Relaxed structures from a DFT study of La on Zr's site in a stack of orthorhombic Hf0.5Zr0.5O2 between W(001) electrodes with 6.0 more O per nm²

They can include metastable forms and reference structures, such as a clean host or a free molecule. Learned potentials proposed many of the starting structures, and made any amorphous part.

A periodic cell (Hf30LaO136W78Zr29), relaxed in r2SCAN:
274
Lattice="11.3919 0 0 0.3881 11.6729 0 0.3466 0.543 26.3883" pbc="T T T"
W 9.357 4.883 0.016
W 6.779 6.787 0.034
W 11.255 7.552 0.003
W 4.142 8.665 0.05
W 8.584 9.369 0.019
W 1.591 10.3 0.018
W 10.019 0.324 0.114
W 3.046 1.435 0.081
W 0.501 3.144 0.078
W 2.353 5.853 0.072
W 5.266 1.899 1.529
W 7.119 4.493 1.519
W 6.379 9.061 1.535
W 0.828 0.865 1.569
W 9.652 2.613 1.594
W 2.698 3.665 1.577
W 11.492 5.34 1.615
W 4.547 6.388 1.575
W 8.993 7.136 1.575
W 1.979 8.112 1.575
W 10.789 9.797 1.575
W 3.84 10.871 1.581
W 8.218 11.667 1.565
W 7.468 2.245 3.143
W 4.903 4.067 3.123
W 6.765 6.758 3.134
W 6.027 11.259 3.136
W 10.05 0.421 3.196
W 3.058 1.369 3.184
W 0.471 3.122 3.209
W 9.306 4.92 3.171
W 2.325 5.846 3.182
W 11.174 7.62 3.188
W 4.198 8.564 3.157
W 8.614 9.428 3.154
W 1.628 10.324 3.188
W 4.543 6.273 4.647
W 0.87 0.889 4.719
W 5.264 1.791 4.656
W 9.661 2.681 4.733
W 2.67 3.577 4.67
W 7.097 4.477 4.656
W 11.502 5.376 4.74
W 8.983 7.19 4.685
W 1.999 8.073 4.703
W 6.421 8.998 4.655
W 10.837 9.883 4.704
W 3.849 10.786 4.709
W 8.238 11.681 4.709
W 4.861 3.977 6.227
W 6.769 6.744 6.201
W 4.235 8.48 6.233
W 10.047 0.483 6.317
W 3.08 1.277 6.344
W 7.424 2.211 6.275
W 9.264 4.94 6.297
W 2.308 5.779 6.288
W 11.214 7.654 6.333
W 8.684 9.505 6.279
W 1.706 10.275 6.339
W 6.064 11.219 6.284
W 0.443 3.149 6.379
W 2.659 3.56 7.664
W 7.093 4.445 7.749
W 4.633 6.205 7.674
W 8.853 7.266 7.742
W 6.47 8.973 7.747
W 0.836 0.851 7.795
W 5.357 1.714 7.764
W 10.879 9.975 7.793
W 11.3 5.586 7.929
W 2.183 7.963 7.862
W 3.952 10.466 7.9
W 9.52 2.637 7.964
W 8.358 11.583 8.047
O 5.796 5.437 9.182
O 6.048 0.87 9.323
O 9.879 6.413 9.252
O 3.657 6.892 9.289
O 7.581 8.054 9.3
O 9.021 1.116 9.43
O 7.991 3.623 9.353
O 5.332 9.398 9.365
O 11.834 11.284 9.373
O 1.503 1.783 9.522
O 2.649 4.157 9.489
O 10.383 9.021 9.486
O 1.588 8.367 9.83
O 3.331 10.759 9.798
O 10.494 3.241 9.883
O 0.662 5.635 9.877
O 8.184 10.646 9.886
O 4.838 3.14 10.194
La 7.809 5.9 10.509
Zr 3.507 8.674 10.454
Zr 10.146 10.813 10.541
Zr 0.958 3.707 10.608
Zr 4.187 5.039 10.558
Zr 11.248 7.449 10.58
Zr 1.66 0.244 10.809
Zr 6.921 9.379 10.885
Zr 8.879 2.484 10.996
Zr 5.18 1.462 11.081
O 7.027 1.964 11.886
O 3.665 6.777 11.852
O 5.087 8.934 11.898
O 10.625 9.113 11.932
O 6.187 11.229 11.892
O 1.229 2.021 12.038
O 2.819 4.237 12.003
O 9.744 6.6 11.965
O 11.911 11.287 11.987
O 3.386 0.638 12.109
O 8.272 4.259 12.057
O 9.185 0.551 12.155
O 5.715 5.202 12.182
O 7.209 7.584 12.167
O 2.706 9.796 12.25
O 1.069 7.459 12.444
O 0.42 4.774 12.459
O 8.237 9.887 12.454
O 10.123 2.812 12.632
O 4.855 2.561 12.886
Hf 5.328 7.115 13.108
Hf 4.517 10.528 13.139
Hf 9.946 4.812 13.25
Hf 2.082 5.867 13.167
Hf 9.1 8.162 13.197
Hf 0.887 9.428 13.183
Hf 7.802 11.798 13.177
Hf 11.065 1.179 13.312
Hf 2.88 2.511 13.306
Hf 6.579 3.622 13.277
O 7.259 1.847 14.425
O 3.644 6.641 14.421
O 5.15 8.835 14.386
O 6.039 11.353 14.404
O 8.124 4.347 14.526
O 9.637 6.482 14.499
O 10.541 8.954 14.481
O 0.659 11.109 14.491
O 1.18 1.949 14.554
O 2.736 4.149 14.553
O 6.092 6.169 14.816
O 7.854 8.213 14.916
O 1.611 8.519 14.95
O 3.378 10.574 14.873
O 8.497 10.9 14.938
O 9.906 1.192 15.012
O 3.599 1.518 15.035
O 0.97 5.882 14.972
O 5.532 3.613 15.127
O 10.561 3.895 15.069
Zr 5.523 1.546 15.716
Zr 3.484 8.52 15.726
Zr 6.8 9.768 15.703
Zr 1.955 0.383 15.829
Zr 8.85 2.775 15.768
Zr 1.036 3.869 15.844
Zr 4.354 5.118 15.791
Zr 7.928 6.191 15.759
Zr 11.298 7.406 15.774
Zr 10.365 10.841 15.796
O 7.328 2.001 17.009
O 9.752 6.691 17.039
O 3.767 6.873 17.03
O 5.289 9.027 16.983
O 10.689 9.171 17.033
O 0.782 11.372 17.034
O 6.178 11.519 16.977
O 1.342 2.193 17.108
O 2.867 4.377 17.119
O 8.224 4.519 17.05
O 2.837 9.561 17.433
O 8.02 9.801 17.442
O 4.891 2.489 17.53
O 10.04 2.796 17.54
O 5.583 5.156 17.503
O 7.307 7.199 17.506
O 1.1 7.449 17.523
O 9.766 11.848 17.547
O 3.117 0.452 17.573
O 0.412 4.873 17.564
Hf 11.109 1.239 18.323
Hf 6.614 3.558 18.267
Hf 9.902 4.81 18.308
Hf 5.438 7.131 18.323
Hf 9.029 8.228 18.294
Hf 0.975 9.473 18.275
Hf 4.585 10.541 18.279
Hf 7.862 11.8 18.251
Hf 3.027 2.478 18.361
Hf 2.119 5.897 18.384
O 7.253 1.788 19.548
O 0.683 11.113 19.537
O 6.109 11.257 19.523
O 8.14 4.269 19.575
O 9.633 6.463 19.581
O 3.674 6.558 19.619
O 5.139 8.785 19.555
O 10.57 8.943 19.554
O 1.227 1.911 19.662
O 2.69 4.082 19.689
O 9.956 1.212 20.043
O 5.44 3.54 19.965
O 10.616 3.857 20.018
O 6.11 6.171 20.04
O 7.876 8.208 20.022
O 1.656 8.485 19.963
O 3.406 10.512 20.008
O 8.539 10.837 19.976
O 3.706 1.47 20.052
O 0.98 5.862 20.117
Zr 5.6 1.465 20.798
Zr 8.909 2.752 20.847
Zr 11.311 7.43 20.834
Zr 10.382 10.841 20.788
Zr 4.413 4.996 20.904
Zr 7.947 6.184 20.879
Zr 3.473 8.514 20.882
Zr 6.853 9.744 20.881
Zr 2.415 12.039 20.852
Zr 1.005 3.812 20.999
O 8.287 4.507 22.147
O 5.316 9.043 22.145
O 10.713 9.219 22.131
O 0.842 11.283 22.065
O 6.275 11.521 22.099
O 7.441 2 22.196
O 9.834 6.687 22.164
O 3.792 6.848 22.227
O 1.44 2.119 22.306
O 2.927 4.337 22.329
O 5.007 2.597 22.398
O 10.332 2.92 22.42
O 1.244 7.623 22.449
O 5.758 5.162 22.479
O 8.168 9.84 22.505
O 9.838 11.995 22.49
O 3.666 12.117 22.542
O 0.496 5.028 22.646
O 7.385 7.295 22.586
O 2.87 9.591 22.557
Hf 11.112 1.195 23.252
Hf 2.156 6.069 23.338
Hf 0.971 9.596 23.341
Hf 3.27 2.386 23.381
Hf 6.664 3.55 23.389
Hf 9.959 4.827 23.375
Hf 5.541 7.084 23.385
Hf 9.155 8.246 23.441
Hf 7.944 11.787 23.405
Hf 4.621 10.531 23.463
O 10.875 8.73 24.625
O 6.311 10.965 24.59
O 0.943 11.326 24.624
O 5.101 3.706 24.704
O 8.3 3.842 24.676
O 9.382 6.341 24.672
O 5.057 8.576 24.674
O 3.673 5.922 24.8
O 9.128 10.938 24.839
O 4.093 1.175 24.864
O 7.01 1.597 24.867
O 10.146 1.746 24.875
O 2.093 2.909 25.008
O 6.352 6.128 25.006
O 1.458 7.123 25.027
O 11.046 4.451 25.091
O 7.991 8.558 25.082
O 3.276 10.222 25.064
W 5.227 4.774 26.281
W 6.356 11.946 26.301
W 7.841 2.828 26.351

A periodic cell (Hf30LaO136W78Zr29), relaxed in r2SCAN:
274
Lattice="11.3919 0 0 0.3881 11.6729 0 0.3466 0.543 26.3883" pbc="T T T"
W 9.322 4.837 0.023
W 6.739 6.735 0.048
W 11.221 7.489 0.012
W 8.535 9.32 0.035
W 1.558 10.268 0.039
W 9.969 0.269 0.106
W 3.007 1.371 0.088
W 0.476 3.1 0.09
W 2.314 5.78 0.097
W 4.096 8.603 0.067
W 5.226 1.842 1.544
W 7.08 4.444 1.535
W 0.794 0.814 1.572
W 9.622 2.56 1.603
W 2.666 3.597 1.614
W 11.457 5.282 1.638
W 4.51 6.321 1.599
W 8.955 7.081 1.583
W 1.939 8.045 1.591
W 6.337 8.997 1.553
W 10.752 9.738 1.568
W 3.803 10.806 1.585
W 8.176 11.611 1.566
W 7.432 2.193 3.147
W 5.99 11.196 3.145
W 10.006 0.367 3.191
W 3.026 1.309 3.187
W 0.445 3.071 3.224
W 4.866 4.002 3.154
W 9.274 4.867 3.184
W 2.294 5.775 3.219
W 6.72 6.69 3.164
W 11.136 7.557 3.2
W 4.157 8.489 3.181
W 8.569 9.369 3.164
W 1.59 10.264 3.188
W 0.825 0.834 4.707
W 5.232 1.721 4.686
W 9.634 2.637 4.738
W 2.635 3.512 4.743
W 7.066 4.419 4.676
W 4.496 6.198 4.7
W 8.939 7.132 4.699
W 1.963 8.003 4.714
W 6.378 8.927 4.677
W 10.792 9.825 4.69
W 3.812 10.705 4.699
W 8.2 11.629 4.71
W 11.478 5.322 4.771
W 10.022 0.431 6.296
W 3.015 1.169 6.3
W 7.436 2.181 6.264
W 4.82 3.864 6.275
W 9.237 4.906 6.31
W 6.694 6.65 6.258
W 11.184 7.606 6.338
W 4.181 8.415 6.284
W 8.64 9.459 6.291
W 1.66 10.208 6.329
W 6.029 11.14 6.286
W 0.41 3.115 6.4
W 2.305 5.719 6.377
W 0.787 0.811 7.745
W 4.58 6.1 7.745
W 8.836 7.207 7.725
W 6.431 8.91 7.748
W 5.282 1.602 7.81
W 7.047 4.338 7.778
W 2.08 7.993 7.842
W 10.804 9.917 7.762
W 9.486 2.57 7.945
W 2.654 3.324 7.867
W 3.916 10.473 7.875
W 11.323 5.554 7.95
W 8.315 11.643 8.078
O 6.412 0.964 9.304
O 5.714 5.092 9.291
O 9.89 6.423 9.253
O 7.562 8.041 9.311
O 1.46 1.983 9.383
O 4.131 2.062 9.409
O 7.99 3.556 9.364
O 5.358 9.469 9.378
O 0.509 11.366 9.371
O 9.135 1.116 9.458
O 3.887 6.887 9.464
O 10.43 9.064 9.509
O 2.795 4.215 9.61
O 1.638 8.341 9.829
O 3.33 10.785 9.814
O 10.506 3.36 9.948
O 0.717 5.713 9.879
O 8.247 10.649 9.932
La 7.794 5.907 10.486
Zr 3.538 8.737 10.462
Zr 10.224 10.877 10.531
Zr 0.973 3.836 10.637
Zr 11.243 7.485 10.583
Zr 1.722 0.42 10.691
Zr 4.169 5.238 10.732
Zr 5.218 1.371 10.935
Zr 6.952 9.389 10.871
Zr 8.924 2.504 10.994
O 6.183 11.284 11.838
O 7.043 1.978 11.873
O 5.132 8.989 11.917
O 10.631 9.206 11.95
O 0.643 11.387 11.942
O 1.303 2.141 11.996
O 8.27 4.283 12.046
O 9.735 6.652 11.952
O 3.663 6.888 11.952
O 3.408 0.66 12.124
O 2.764 4.424 12.061
O 9.233 0.554 12.172
O 5.758 5.316 12.193
O 7.234 7.608 12.165
O 4.783 2.86 12.327
O 2.751 9.758 12.291
O 1.031 7.513 12.448
O 0.391 4.861 12.494
O 8.185 9.909 12.513
O 10.137 2.846 12.654
Hf 4.509 10.578 13.144
Hf 2.939 2.595 13.241
Hf 6.587 3.623 13.203
Hf 5.377 7.199 13.164
Hf 9.114 8.207 13.203
Hf 0.917 9.49 13.174
Hf 7.823 11.827 13.163
Hf 11.114 1.225 13.299
Hf 9.927 4.856 13.251
Hf 2.044 5.975 13.251
O 7.221 1.884 14.401
O 5.159 8.878 14.421
O 6.068 11.368 14.382
O 1.219 1.992 14.524
O 8.097 4.373 14.517
O 9.645 6.522 14.502
O 3.661 6.67 14.473
O 10.551 9.005 14.494
O 0.671 11.155 14.471
O 2.722 4.175 14.568
O 3.682 1.53 14.869
O 5.422 3.608 14.922
O 6.1 6.218 14.863
O 7.863 8.243 14.919
O 1.629 8.544 14.934
O 3.385 10.604 14.887
O 9.927 1.234 14.992
O 0.973 5.926 15.036
O 8.514 10.956 14.952
O 10.563 3.946 15.07
Zr 5.54 1.559 15.726
Zr 6.821 9.801 15.703
Zr 1.98 0.438 15.798
Zr 8.873 2.812 15.757
Zr 4.366 5.134 15.787
Zr 7.939 6.22 15.775
Zr 11.293 7.468 15.791
Zr 3.493 8.547 15.75
Zr 10.385 10.883 15.788
Zr 1.04 3.903 15.852
O 7.344 2.048 16.994
O 5.313 9.064 16.999
O 10.715 9.219 17.044
O 0.822 11.416 17.017
O 6.216 11.551 16.975
O 1.384 2.226 17.096
O 2.884 4.42 17.13
O 8.262 4.548 17.053
O 9.77 6.731 17.052
O 3.786 6.902 17.06
O 2.857 9.591 17.449
O 8.048 9.826 17.441
O 3.189 0.498 17.495
O 4.9 2.563 17.459
O 10.077 2.823 17.521
O 5.633 5.173 17.459
O 7.327 7.229 17.521
O 1.119 7.485 17.525
O 9.792 11.885 17.541
O 0.435 4.896 17.59
Hf 11.133 1.266 18.322
Hf 6.646 3.589 18.272
Hf 9.931 4.833 18.322
Hf 5.458 7.152 18.334
Hf 9.044 8.26 18.314
Hf 0.999 9.501 18.288
Hf 4.602 10.574 18.281
Hf 7.894 11.816 18.256
Hf 3.055 2.517 18.359
Hf 2.136 5.935 18.395
O 7.266 1.805 19.544
O 0.695 11.138 19.537
O 6.134 11.265 19.522
O 8.165 4.279 19.582
O 9.654 6.481 19.594
O 3.7 6.566 19.638
O 5.156 8.799 19.571
O 10.595 8.96 19.567
O 1.256 1.927 19.654
O 2.704 4.098 19.699
O 5.433 3.552 19.93
O 9.969 1.235 20.036
O 3.738 1.464 20.008
O 10.638 3.87 20.025
O 6.138 6.165 20.032
O 7.889 8.226 20.032
O 1.682 8.497 19.967
O 3.413 10.535 19.991
O 8.565 10.848 19.971
O 1 5.884 20.133
Zr 5.619 1.471 20.798
Zr 10.4 10.863 20.797
Zr 8.928 2.765 20.864
Zr 4.431 5 20.913
Zr 7.971 6.199 20.886
Zr 11.334 7.452 20.853
Zr 3.495 8.535 20.897
Zr 6.863 9.761 20.901
Zr 2.437 12.059 20.859
Zr 1.028 3.827 21.011
O 10.739 9.245 22.14
O 0.858 11.316 22.075
O 6.323 11.548 22.098
O 7.454 2.031 22.208
O 8.308 4.527 22.158
O 9.853 6.714 22.18
O 3.819 6.87 22.249
O 5.325 9.084 22.171
O 1.47 2.138 22.311
O 2.938 4.357 22.334
O 5.011 2.629 22.363
O 10.356 2.933 22.43
O 3.326 0.47 22.517
O 5.775 5.171 22.483
O 1.276 7.648 22.466
O 2.875 9.64 22.537
O 8.192 9.847 22.507
O 9.852 12.017 22.492
O 7.4 7.31 22.583
O 0.509 5.048 22.656
Hf 11.128 1.215 23.272
Hf 2.172 6.077 23.35
Hf 3.306 2.403 23.404
Hf 6.66 3.559 23.41
Hf 9.976 4.843 23.383
Hf 5.571 7.096 23.389
Hf 0.988 9.616 23.352
Hf 7.967 11.792 23.423
Hf 9.168 8.263 23.463
Hf 4.601 10.559 23.51
O 10.904 8.703 24.622
O 6.331 10.937 24.586
O 0.925 11.331 24.645
O 5.031 3.654 24.677
O 8.285 3.842 24.703
O 9.391 6.331 24.685
O 5.056 8.546 24.698
O 3.65 5.866 24.838
O 9.138 10.886 24.845
O 4.067 1.099 24.857
O 6.991 1.584 24.867
O 10.092 1.71 24.872
O 2.072 2.859 25.019
O 6.33 6.08 25.002
O 1.43 7.051 25.049
O 11.027 4.406 25.098
O 7.969 8.514 25.09
O 3.221 10.147 25.06
W 5.185 4.725 26.281
W 6.326 11.905 26.307
W 7.811 2.804 26.362

A periodic cell (Hf30O136W78Zr30), relaxed in r2SCAN:
274
Lattice="11.3919 0 0 0.3881 11.6729 0 0.3466 0.543 26.3883" pbc="T T T"
W 3.158 1.419 0.047
W 11.335 7.565 0.017
W 8.677 9.305 0.029
W 1.669 10.244 0.044
W 10.137 0.292 0.134
W 0.595 3.135 0.084
W 9.464 4.853 0.052
W 2.449 5.849 0.065
W 6.87 6.7 0.051
W 4.251 8.643 0.071
W 5.389 1.844 1.544
W 7.24 4.441 1.55
W 0.968 0.846 1.572
W 9.78 2.575 1.618
W 2.828 3.643 1.591
W 0.224 5.314 1.615
W 4.66 6.349 1.587
W 9.105 7.096 1.609
W 2.091 8.073 1.596
W 6.5 9.005 1.572
W 10.897 9.764 1.604
W 3.967 10.843 1.589
W 8.351 11.615 1.604
W 5.034 4.029 3.148
W 10.171 0.378 3.222
W 3.193 1.339 3.187
W 7.593 2.203 3.175
W 0.612 3.084 3.218
W 9.438 4.878 3.2
W 2.45 5.806 3.201
W 6.879 6.715 3.151
W 11.287 7.575 3.22
W 4.309 8.527 3.175
W 8.724 9.38 3.188
W 1.74 10.291 3.203
W 6.146 11.222 3.164
W 0.997 0.844 4.728
W 5.399 1.759 4.697
W 9.807 2.642 4.748
W 2.817 3.527 4.725
W 7.249 4.454 4.689
W 0.247 5.328 4.725
W 4.668 6.238 4.673
W 9.094 7.144 4.736
W 2.103 8.027 4.721
W 6.533 8.966 4.694
W 10.937 9.819 4.737
W 3.96 10.739 4.724
W 8.356 11.643 4.75
W 5.055 3.99 6.242
W 6.881 6.712 6.218
W 10.168 0.424 6.324
W 3.192 1.237 6.35
W 7.591 2.231 6.317
W 2.434 5.715 6.318
W 4.327 8.438 6.253
W 8.769 9.434 6.335
W 1.793 10.224 6.349
W 6.164 11.179 6.304
W 0.614 3.08 6.391
W 9.435 4.896 6.362
W 11.293 7.559 6.393
W 4.725 6.141 7.747
W 1.005 0.823 7.814
W 5.438 1.751 7.81
W 7.227 4.566 7.836
W 11.638 5.383 7.799
W 6.536 8.895 7.776
W 10.951 9.942 7.814
W 9.71 2.477 7.913
W 3.059 3.549 7.875
W 8.898 7.103 7.886
W 2.267 7.935 7.864
W 4.024 10.466 7.899
W 8.332 11.587 8.074
O 6.299 0.887 9.324
O 3.686 6.933 9.313
O 5.337 9.454 9.336
O 9.039 1.161 9.423
O 5.904 5.538 9.39
O 7.454 7.945 9.372
O 11.879 11.244 9.412
O 1.579 1.777 9.516
O 4.476 2.725 9.472
O 10.371 9.013 9.502
O 7.862 3.915 9.611
O 2.503 4.283 9.611
O 9.474 6.453 9.669
O 10.48 3.193 9.843
O 0.456 5.649 9.764
O 1.562 8.324 9.801
O 3.36 10.814 9.799
O 8.199 10.593 9.897
Zr 3.45 8.742 10.439
Zr 4.095 5.189 10.511
Zr 7.722 5.937 10.497
Zr 10.161 10.842 10.535
Zr 0.868 3.729 10.644
Zr 11.143 7.432 10.583
Zr 1.643 0.244 10.832
Zr 8.798 2.604 10.944
Zr 6.88 9.354 10.871
Zr 5.153 1.46 10.954
O 6.964 2.067 11.828
O 3.594 6.833 11.83
O 6.122 11.318 11.824
O 5.055 8.973 11.901
O 1.157 2.062 12.03
O 2.75 4.318 12.014
O 8.187 4.483 12.017
O 7.155 7.465 12.029
O 10.518 9.178 11.958
O 11.853 11.336 12.001
O 9.103 0.544 12.149
O 3.346 0.67 12.105
O 5.612 5.233 12.144
O 9.706 6.654 12.079
O 2.631 9.851 12.213
O 0.329 4.819 12.418
O 0.993 7.497 12.41
O 8.031 9.843 12.535
O 4.747 2.719 12.558
O 9.985 2.865 12.607
Hf 5.275 7.13 13.079
Hf 4.461 10.571 13.129
Hf 6.497 3.685 13.22
Hf 2.003 5.908 13.166
Hf 9.031 8.189 13.236
Hf 0.811 9.457 13.178
Hf 7.74 11.827 13.155
Hf 10.971 1.225 13.3
Hf 2.832 2.558 13.251
Hf 9.855 4.883 13.256
O 7.138 1.859 14.384
O 3.584 6.647 14.399
O 5.074 8.845 14.377
O 5.974 11.352 14.383
O 1.114 1.967 14.532
O 2.643 4.164 14.545
O 8.047 4.337 14.511
O 10.479 8.957 14.498
O 0.571 11.137 14.484
O 9.543 6.495 14.567
O 6.034 6.158 14.772
O 3.3 10.593 14.841
O 3.575 1.526 14.92
O 0.881 5.905 14.95
O 7.748 8.209 14.907
O 1.552 8.528 14.923
O 8.44 10.92 14.923
O 9.82 1.216 14.993
O 5.387 3.604 14.993
O 10.498 3.905 15.049
Zr 5.458 1.555 15.712
Zr 3.42 8.537 15.711
Zr 6.737 9.786 15.688
Zr 1.889 0.414 15.794
Zr 8.789 2.799 15.758
Zr 0.962 3.884 15.834
Zr 4.283 5.126 15.761
Zr 7.834 6.2 15.783
Zr 11.229 7.418 15.798
Zr 10.299 10.86 15.802
O 7.266 2.032 16.994
O 3.716 6.887 17.01
O 5.233 9.05 16.976
O 10.647 9.199 17.047
O 0.735 11.403 17.025
O 6.134 11.536 16.969
O 1.298 2.213 17.089
O 2.81 4.402 17.107
O 8.183 4.536 17.052
O 9.694 6.72 17.079
O 5.563 5.17 17.435
O 2.781 9.583 17.416
O 7.98 9.814 17.421
O 3.095 0.479 17.506
O 4.831 2.538 17.479
O 9.996 2.817 17.524
O 7.247 7.228 17.512
O 1.059 7.469 17.515
O 9.709 11.878 17.537
O 11.744 4.9 17.553
Hf 11.052 1.259 18.319
Hf 2.977 2.5 18.342
Hf 6.566 3.577 18.268
Hf 9.85 4.832 18.323
Hf 5.374 7.145 18.316
Hf 8.971 8.25 18.32
Hf 0.935 9.487 18.283
Hf 4.527 10.56 18.267
Hf 7.81 11.807 18.252
Hf 2.068 5.912 18.377
O 7.189 1.79 19.547
O 0.622 11.122 19.537
O 6.056 11.256 19.522
O 1.181 1.92 19.644
O 8.092 4.261 19.579
O 9.573 6.465 19.615
O 3.631 6.559 19.602
O 5.083 8.791 19.553
O 10.527 8.94 19.573
O 2.637 4.093 19.676
O 5.373 3.542 19.942
O 9.9 1.217 20.041
O 3.664 1.47 20.003
O 10.575 3.857 20.017
O 6.071 6.16 20.009
O 7.815 8.212 20.038
O 1.616 8.489 19.965
O 3.335 10.522 19.976
O 8.501 10.83 19.956
O 0.927 5.871 20.107
Zr 5.538 1.466 20.801
Zr 10.332 10.841 20.797
Zr 2.357 12.047 20.833
Zr 8.867 2.757 20.857
Zr 4.371 5.01 20.89
Zr 7.884 6.195 20.913
Zr 11.272 7.434 20.854
Zr 3.431 8.536 20.905
Zr 6.791 9.748 20.889
Zr 0.961 3.828 20.996
O 0.804 11.299 22.079
O 6.265 11.535 22.105
O 7.41 2.01 22.21
O 8.277 4.518 22.153
O 9.803 6.701 22.197
O 3.775 6.854 22.208
O 5.266 9.08 22.152
O 10.691 9.23 22.154
O 1.396 2.121 22.3
O 2.893 4.352 22.307
O 4.974 2.612 22.399
O 10.302 2.915 22.433
O 5.746 5.156 22.456
O 1.231 7.636 22.455
O 8.142 9.832 22.488
O 9.803 11.993 22.497
O 3.666 12.125 22.451
O 0.466 5.043 22.637
O 7.343 7.294 22.622
O 2.835 9.622 22.573
Hf 11.064 1.197 23.274
Hf 3.214 2.385 23.341
Hf 2.144 6.082 23.337
Hf 6.645 3.564 23.386
Hf 9.942 4.823 23.401
Hf 5.489 7.049 23.444
Hf 9.131 8.261 23.45
Hf 0.947 9.611 23.369
Hf 7.922 11.766 23.414
Hf 4.599 10.592 23.482
O 8.304 3.787 24.646
O 6.29 10.979 24.614
O 5.127 3.656 24.75
O 3.729 5.989 24.73
O 9.396 6.303 24.725
O 5.14 8.568 24.698
O 10.878 8.711 24.653
O 0.939 11.346 24.662
O 3.946 1.108 24.774
O 9.089 10.85 24.822
O 7.06 1.531 24.927
O 10.06 1.686 24.906
O 2.139 2.971 24.995
O 6.402 6.064 25.019
O 1.505 7.12 25.042
O 11.092 4.417 25.096
O 8.029 8.514 25.121
O 3.324 10.176 25.082
W 7.979 2.785 26.348
W 5.339 4.704 26.334
W 6.542 11.91 26.359
